Relaxed crystal structures

DyAgSb2 (P4/nmm), relaxed in PBE:
{"group": "P4/nmm", "origin": 2, "cell": {"a": 4.341, "c": 10.433}, "sites": [["Dy", "2c", 0.25, 0.25, 0.2636], ["Ag", "2a", 0.75, 0.25, 0], ["Sb", "2b", 0.75, 0.25, 0.5], ["Sb", "2c", 0.25, 0.25, 0.8149]]}

DyIrSb (Pnma), relaxed in PBE:
{"group": "Pnma", "cell": {"a": 7.177, "b": 4.508, "c": 7.953}, "sites": [["Dy", "4c", 0.0105, 0.25, 0.6922], ["Ir", "4c", 0.2909, 0.25, 0.4114], ["Sb", "4c", 0.1783, 0.25, 0.0888]]}

DyPd2Sb (P63/mmc), relaxed in PBE:
{"group": "P6_3/mmc", "cell": {"a": 4.567, "c": 9.082}, "sites": [["Dy", "2c", "1/3", "2/3", 0.25], ["Sb", "2a", 0, 0, 0], ["Pd", "4f", "1/3", "2/3", 0.5896]]}

DyPt2Sb (P63/mmc), relaxed in PBE:
{"group": "P6_3/mmc", "cell": {"a": 4.579, "c": 9.107}, "sites": [["Dy", "2c", "1/3", "2/3", 0.25], ["Sb", "2a", 0, 0, 0], ["Pt", "4f", "1/3", "2/3", 0.5917]]}

Dy4Ir7Sb6 (Im-3m), relaxed in PBE:
{"group": "Im-3m", "cell": {"a": 8.792}, "sites": [["Dy", "8c", 0.25, 0.25, 0.25], ["Ir", "2a", 0, 0, 0], ["Ir", "12d", 0.25, 0, 0.5], ["Sb", "12e", 0.3163, 0, 0]]}

Dy3Pt8Sb4 (P-43m), relaxed in PBE:
{"group": "P-43m", "cell": {"a": 6.696}, "sites": [["Dy", "3c", 0, 0.5, 0.5], ["Sb", "3d", 0.5, 0, 0], ["Sb", "1b", 0.5, 0.5, 0.5], ["Pt", "4e", 0.168, 0.168, 0.168], ["Pt", "4e", 0.7387, 0.7387, 0.7387]]}

DyPt2Sb (Pnma), relaxed in PBE:
{"group": "Pnma", "cell": {"a": 7.788, "b": 7.162, "c": 5.98}, "sites": [["Dy", "4c", 0.0331, 0.25, 0.1566], ["Pt", "8d", 0.2164, 0.0452, 0.5611], ["Sb", "4c", 0.4079, 0.25, 0.8471]]}

DyIrSb (P-62m), relaxed in PBE:
{"group": "P-62m", "cell": {"a": 7.443, "c": 4.009}, "sites": [["Dy", "3g", 0.6004, 0, 0.5], ["Sb", "3f", 0.2655, 0, 0], ["Ir", "2c", "1/3", "2/3", 0], ["Ir", "1b", 0, 0, 0.5]]}

Dy5Ir6Sb6 (Im-3m), relaxed in PBE:
{"group": "Im-3m", "cell": {"a": 8.951}, "sites": [["Dy", "8c", 0.25, 0.25, 0.25], ["Dy", "2a", 0, 0, 0], ["Ir", "12d", 0.25, 0, 0.5], ["Sb", "12e", 0.3259, 0, 0]]}

DyIr2Sb (P63/mmc), relaxed in PBE:
{"group": "P6_3/mmc", "cell": {"a": 4.482, "c": 9.051}, "sites": [["Dy", "2c", "1/3", "2/3", 0.25], ["Sb", "2a", 0, 0, 0], ["Ir", "4f", "1/3", "2/3", 0.5927]]}

Dy3Ir3Sb2 (Cmcm), relaxed in PBE:
{"group": "Cmcm", "cell": {"a": 4.466, "b": 10.867, "c": 14.276}, "sites": [["Dy", "8f", 0, 0.4307, 0.1105], ["Dy", "4c", 0, 0.1457, 0.25], ["Sb", "8f", 0, 0.7277, 0.0972], ["Ir", "8f", 0, 0.108, 0.0473], ["Ir", "4c", 0, 0.8819, 0.25]]}
